Relaxed surfaces of Ga2Ti5N3 (R-3m)

Miller indices refer to the conventional cell with roughly a = 3.0 Å, c = 47.2 Å. A slab's termination, or an adsorbate's site, needn't be the most stable one. Unless it was free, the lattice is the bulk crystal's, which may come from another functional.

A (0001) slab (2 Ga, 3 N and 5 Ti atoms), relaxed in RPBE with the first 5 atoms held:
10
Lattice="3.036 0 0 -1.518 2.6292 0 0 0 28.3747" pbc="T T F"
N 0 1.753 10.666
Ti 0 0 11.926
N 1.518 0.876 13.186
Ti 0 1.753 14.303
Ga 0 0 16.502
Ga 0 0 7.309
Ti 1.518 0.876 9.518
Ti 0 1.753 18.723
N 1.518 0.876 19.875
Ti 0 0 21.002

A (0001) slab with OH added as an adsorbate (6 Ga, 1 H, 9 N, 1 O and 15 Ti atoms), relaxed in RPBE with the first 21 atoms held:
32
Lattice="0 5.2585 0 -4.554 2.6292 0 0 0 28.3747" pbc="T T F"
Ga 0 0 6.059
Ga -1.518 2.629 6.059
Ga -3.036 5.258 6.059
Ti -1.518 0.876 8.268
Ti -3.036 3.506 8.268
Ti 0 3.506 8.268
N -3.036 1.753 9.416
N 0 1.753 9.416
N -1.518 4.382 9.416
Ti 0 0 10.676
Ti -1.518 2.629 10.676
Ti -3.036 5.258 10.676
N -1.518 0.876 11.936
N -3.036 3.506 11.936
N 0 3.506 11.936
Ti -3.036 1.753 13.053
Ti 0 1.753 13.053
Ti -1.518 4.382 13.053
Ga 0 0 15.252
Ga -1.518 2.629 15.252
Ga -3.036 5.258 15.252
Ti -3.036 1.752 17.469
Ti 0 1.752 17.469
Ti -1.518 4.381 17.456
N -3.027 3.51 18.619
N -0.009 3.51 18.619
N -1.518 6.123 18.619
Ti -1.518 2.643 19.752
Ti -3.024 5.251 19.75
Ti -0.013 5.251 19.75
O -1.518 4.382 21.028
H -1.517 4.385 21.995

A (0001) slab with OH added as an adsorbate (6 Ga, 1 H, 9 N, 1 O and 15 Ti atoms), relaxed in RPBE with the first 21 atoms held:
32
Lattice="0 5.2585 0 -4.554 2.6292 0 0 0 28.3747" pbc="T T F"
Ga 0 0 6.059
Ga -1.518 2.629 6.059
Ga -3.036 5.258 6.059
Ti -1.518 0.876 8.268
Ti -3.036 3.506 8.268
Ti 0 3.506 8.268
N -3.036 1.753 9.416
N 0 1.753 9.416
N -1.518 4.382 9.416
Ti 0 0 10.676
Ti -1.518 2.629 10.676
Ti -3.036 5.258 10.676
N -1.518 0.876 11.936
N -3.036 3.506 11.936
N 0 3.506 11.936
Ti -3.036 1.753 13.053
Ti 0 1.753 13.053
Ti -1.518 4.382 13.053
Ga 0 0 15.252
Ga -1.518 2.629 15.252
Ga -3.036 5.258 15.252
Ti 0 1.735 17.466
Ti -3.019 1.762 17.465
Ti -1.534 4.392 17.465
N 0 3.506 18.543
N -1.518 0.877 18.629
N -3.036 3.506 18.629
Ti -1.472 2.657 19.758
Ti -3.082 5.286 19.758
Ti -4.553 7.833 19.758
O 0 3.505 21.094
H -4.552 6.137 22.063
